Relaxed crystal structures

LaLu2Rh (P4/mmm), relaxed in r2SCAN:
{"group": "P4/mmm", "cell": {"a": 3.416, "c": 8.888}, "sites": [["Rh", "1a", 0, 0, 0], ["Lu", "2h", 0.5, 0.5, 0.1785], ["La", "1b", 0, 0, 0.5]]}

LaLu5Rh4 (P4/mmm), relaxed in r2SCAN:
{"group": "P4/mmm", "cell": {"a": 3.349, "c": 19.091}, "sites": [["Lu", "1c", 0.5, 0.5, 0], ["Rh", "2g", 0, 0, 0.0875], ["Lu", "2h", 0.5, 0.5, 0.1745], ["Rh", "2g", 0, 0, 0.2643], ["Lu", "2h", 0.5, 0.5, 0.3472], ["La", "1b", 0, 0, 0.5]]}

LaLu5RhAg3 (P4mm), relaxed in r2SCAN:
{"group": "P4mm", "cell": {"a": 3.458, "c": 19.779}, "sites": [["La", "1a", 0, 0, 0], ["Lu", "1b", 0.5, 0.5, 0.1422], ["Ag", "1a", 0, 0, 0.2326], ["Lu", "1b", 0.5, 0.5, 0.3278], ["Rh", "1a", 0, 0, 0.4099], ["Lu", "1b", 0.5, 0.5, 0.491], ["Ag", "1a", 0, 0, 0.5842], ["Lu", "1b", 0.5, 0.5, 0.6757], ["Ag", "1a", 0, 0, 0.7694], ["Lu", "1b", 0.5, 0.5, 0.8591]]}

LaLu2Ag (P4/mmm), relaxed in r2SCAN:
{"group": "P4/mmm", "cell": {"a": 3.514, "c": 9.101}, "sites": [["Ag", "1a", 0, 0, 0], ["Lu", "2h", 0.5, 0.5, 0.1957], ["La", "1b", 0, 0, 0.5]]}

LaLu5Ru2Rh2 (P4/mmm), relaxed in r2SCAN:
{"group": "P4/mmm", "cell": {"a": 3.344, "c": 19.109}, "sites": [["Lu", "1c", 0.5, 0.5, 0], ["Rh", "2g", 0, 0, 0.086], ["Lu", "2h", 0.5, 0.5, 0.1753], ["Ru", "2g", 0, 0, 0.2626], ["Lu", "2h", 0.5, 0.5, 0.3434], ["La", "1b", 0, 0, 0.5]]}

LaLu5Os2Rh2 (P4/mmm), relaxed in r2SCAN:
{"group": "P4/mmm", "cell": {"a": 3.342, "c": 19.273}, "sites": [["Lu", "1c", 0.5, 0.5, 0], ["Rh", "2g", 0, 0, 0.0848], ["Lu", "2h", 0.5, 0.5, 0.1745], ["Os", "2g", 0, 0, 0.2607], ["Lu", "2h", 0.5, 0.5, 0.3416], ["La", "1b", 0, 0, 0.5]]}

La2Lu5Ru2Rh2 (I4/mmm), relaxed in r2SCAN:
{"group": "I4/mmm", "cell": {"a": 3.361, "c": 44.109}, "sites": [["Lu", "2a", 0, 0, 0], ["Rh", "4e", 0, 0, 0.463], ["Lu", "4e", 0, 0, 0.0755], ["Ru", "4e", 0, 0, 0.3867], ["Lu", "4e", 0, 0, 0.1479], ["La", "4e", 0, 0, 0.2836]]}

LaLu5Ru2Rh2 (P4mm), relaxed in r2SCAN:
{"group": "P4mm", "cell": {"a": 3.353, "c": 19.49}, "sites": [["Lu", "1a", 0, 0, 0], ["Ru", "1b", 0.5, 0.5, 0.0822], ["Lu", "1a", 0, 0, 0.1629], ["Lu", "1b", 0.5, 0.5, 0.3113], ["Ru", "1a", 0, 0, 0.3888], ["Lu", "1b", 0.5, 0.5, 0.4754], ["Rh", "1a", 0, 0, 0.5627], ["Lu", "1b", 0.5, 0.5, 0.6474], ["Rh", "1a", 0, 0, 0.7322], ["La", "1b", 0.5, 0.5, 0.8283]]}

LaLu5Ru2Rh2 (Cm), relaxed in r2SCAN:
{"group": "Cm", "cell": {"a": 14.434, "b": 3.543, "c": 9.701, "beta": 113.44}, "sites": [["Lu", "2a", 0.1322, 0, 0.9972], ["Lu", "2a", 0.8751, 0, -0.0791], ["La", "2a", 0.4092, 0, 0.2667], ["Lu", "2a", 0.6133, 0, 0.6648], ["Lu", "2a", 0.1523, 0, 0.3609], ["Lu", "2a", 0.871, 0, 0.5773], ["Ru", "2a", 0.5213, 0, 0.1348], ["Ru", "2a", 0.4863, 0, 0.8042], ["Rh", "2a", 0.7507, 0, 0.2458], ["Rh", "2a", 0.2588, 0, 0.6773]]}
